Relaxed structures from a DFT study of these cases:
- bulk tetragonal (P4mm) KNbO3; stress-free
- bulk CsCl-type IrAl; stress-free
- a shorted capacitor of tetragonal (P4mm) KNbO3 (001) between Ir-ended IrAl(001) electrodes; 17 cation planes thick, ending in KO, CsCl-type IrAl strained to fit the film, abrupt single-domain model

They can include metastable forms, forms that only their symmetry keeps from distorting, and reference structures, such as a clean host or a free molecule. Many lattices were held, and may come from another functional. Learned potentials proposed many of the starting structures, and made any amorphous part.

A periodic stack of film and electrode (6 Al, 8 Ir, 9 K, 8 Nb and 25 O atoms), relaxed in r2SCAN+rVV10 with its third lattice vector free:
56
Lattice="3.9696 0 0 0 3.9696 0 0 0 46.1372" pbc="T T T"
K 0 0 0.109
O 1.985 0 1.785
O 0 1.985 1.785
Nb 1.985 1.985 1.842
O 1.985 1.985 3.741
K 0 0 3.839
O 1.985 0 5.77
O 0 1.985 5.77
Nb 1.985 1.985 5.88
K 0 0 7.843
O 1.985 1.985 7.775
O 1.985 0 9.8
O 0 1.985 9.8
Nb 1.985 1.985 9.913
O 1.985 1.985 11.808
K 0 0 11.875
O 1.985 0 13.833
O 0 1.985 13.833
Nb 1.985 1.985 13.946
O 1.985 1.985 15.84
K 0 0 15.907
O 1.985 0 17.863
O 0 1.985 17.863
Nb 1.985 1.985 17.976
K 0 0 19.934
O 1.985 1.985 19.869
O 1.985 0 21.888
O 0 1.985 21.888
Nb 1.985 1.985 22.003
O 1.985 1.985 23.895
K 0 0 23.957
O 1.985 0 25.913
O 0 1.985 25.913
Nb 1.985 1.985 26.028
O 1.985 1.985 27.92
K 0 0 27.96
O 1.985 0 29.916
O 0 1.985 29.916
Nb 1.985 1.985 30.053
K 0 0 31.667
O 1.985 1.985 31.966
Ir 1.985 1.985 34.114
Ir 0 0 34.335
Al 1.985 0 35.738
Al 0 1.985 35.738
Ir 1.985 1.985 37.348
Ir 0 0 37.382
Al 1.985 0 38.962
Al 0 1.985 38.962
Ir 0 0 40.553
Ir 1.985 1.985 40.571
Al 1.985 0 42.188
Al 0 1.985 42.188
Ir 0 0 43.583
Ir 1.985 1.985 43.833
O 1.985 1.985 45.831
